Relaxed structures: Lu3Si5 on Cd2SeTe(110)

The contact is strained to fit the semiconductor's face, in one or more orientations, and the learned potential PET-MAD chose the terminations. DFT then relaxed each cell, with the semiconductor's middle held.

A periodic cell with two interfaces (Cd33Lu30Se19Si39Te18), relaxed in r2SCAN:
139
Lattice="4.5008 6.3242 0 -9.0015 6.3242 0 -3.8099 0.4033 41.6319" pbc="T T T"
Te -2.25 1.58 0
Cd -4.501 6.213 0
Cd 0 6.213 0
Te -6.751 7.905 0
Te -2.25 7.905 0
Cd -4.501 12.537 0
Cd -2.25 3.273 2.25
Se -4.501 4.744 2.25
Se 0 4.744 2.25
Cd -6.751 9.598 2.25
Cd -2.25 9.598 2.25
Se -4.501 11.068 2.25
Te -2.25 1.58 4.5
Cd -9.002 6.213 4.5
Cd -4.501 6.213 4.5
Cd 0 6.213 4.5
Te -6.751 7.905 4.5
Te -2.25 7.905 4.5
Se -4.509 4.615 6.676
Se 0 4.72 6.716
Cd -6.643 9.653 6.689
Se -4.447 11.118 6.723
Cd -2.224 3.173 6.848
Cd -2.299 9.486 6.874
Cd -0.092 6.486 8.652
Cd -4.62 6.199 8.764
Te -6.922 7.832 8.784
Cd -5.003 12.29 9.117
Te -2.454 7.985 9.312
Te -2.405 1.83 9.36
Cd -5.782 9.88 10.359
Se -5.147 4.571 11.093
Se -0.057 5.38 11.223
Se -8.343 6.627 11.62
Lu -0.403 8.137 12.148
Lu -2.66 4.961 12.337
Lu 2.54 6.068 12.35
Lu -3.32 10.341 12.385
Lu 0.256 2.87 12.462
Lu -5.722 6.989 12.457
Si -3.013 7.615 13.167
Si -6.065 9.733 13.212
Si -2.363 2.353 13.34
Si -4.185 3.629 14.27
Si -1.276 6.403 14.311
Si -0.674 1.17 14.498
Si 1.271 4.581 14.491
Si -6.775 5.479 14.56
Si -4.539 8.663 14.609
Lu -7.174 8.171 15.512
Lu -4.96 11.277 15.517
Lu -1.185 3.843 15.661
Lu -4.2 6.103 15.66
Lu 1.148 7.107 15.672
Lu -2.014 9.199 15.66
Si -3.842 3.412 16.6
Si -1.565 6.568 16.609
Si -7.127 5.727 16.907
Si -9.527 7.409 16.922
Si -7.297 10.593 16.873
Si -4.973 8.956 17.029
Si -2.274 2.316 17.883
Si -5.383 4.498 17.882
Si -0.02 5.476 17.881
Si -3.149 7.679 17.861
Lu -2.701 4.997 18.805
Lu -0.458 8.146 18.804
Lu -5.621 7.029 19.03
Lu -8.773 9.268 19.001
Lu -3.362 10.205 19.031
Lu -6.537 12.41 18.999
Si -8.322 6.564 19.605
Si -6.071 9.728 19.642
Si -2.627 2.569 20.243
Si -5.055 4.267 20.247
Si -2.793 7.426 20.237
Si -0.394 5.736 20.28
Si -9.823 7.619 21.079
Si -7.582 10.783 21.132
Si -6.842 5.517 21.174
Si -4.589 8.694 21.169
Lu -7.221 8.104 22.228
Lu -4.923 11.354 22.211
Lu -1.163 3.866 22.345
Lu -4.234 6.101 22.306
Lu 1.116 7.071 22.332
Lu -2.005 9.214 22.312
Si -1.56 6.552 22.914
Si -3.932 3.456 23.223
Si -9.782 7.581 23.413
Si -6.661 5.386 23.548
Si -4.748 8.856 23.519
Si -7.433 10.675 23.47
Si -0.136 5.568 24.537
Si -3.018 7.613 24.547
Si -2.396 2.361 24.576
Si -8.313 6.545 24.855
Lu -2.759 4.954 25.386
Lu -5.656 7.164 25.522
Lu -6.538 12.372 25.54
Lu -0.42 8.209 25.561
Lu -8.751 9.279 25.563
Lu -3.371 10.176 25.699
Se -5.248 4.721 26.686
Te -6.099 9.738 27.128
Te -1.639 3.433 27.826
Cd 0.665 6.565 28.018
Te -2.28 8.181 28.073
Cd -3.467 5.736 28.608
Se -8.245 5.354 30.185
Cd -5.977 10.339 30.27
Cd -6.39 3.524 30.417
Se 0.747 5.366 30.503
Cd -1.399 3.793 30.621
Se -3.98 4.753 30.906
Te -6.085 8.412 32.418
Cd -8.215 6.51 32.542
Te -1.635 8.215 32.691
Te -10.435 8.282 32.694
Cd -3.942 6.635 32.781
Cd 0.745 6.72 32.775
Cd -6.04 9.944 34.799
Cd -6.105 3.66 34.872
Cd -1.54 3.705 34.892
Se -8.313 5.156 34.867
Se -8.276 11.459 34.924
Se -3.842 5.099 34.961
Cd -8.311 6.616 37.132
Cd -3.81 6.616 37.132
Cd 0.691 6.616 37.132
Te -10.561 8.308 37.132
Te -6.06 8.308 37.132
Te -1.56 8.308 37.132
Cd -6.06 3.677 39.382
Cd -1.56 3.677 39.382
Se -8.311 5.147 39.382
Se -3.81 5.147 39.382
Cd -6.06 10.001 39.382
Se -8.311 11.471 39.382
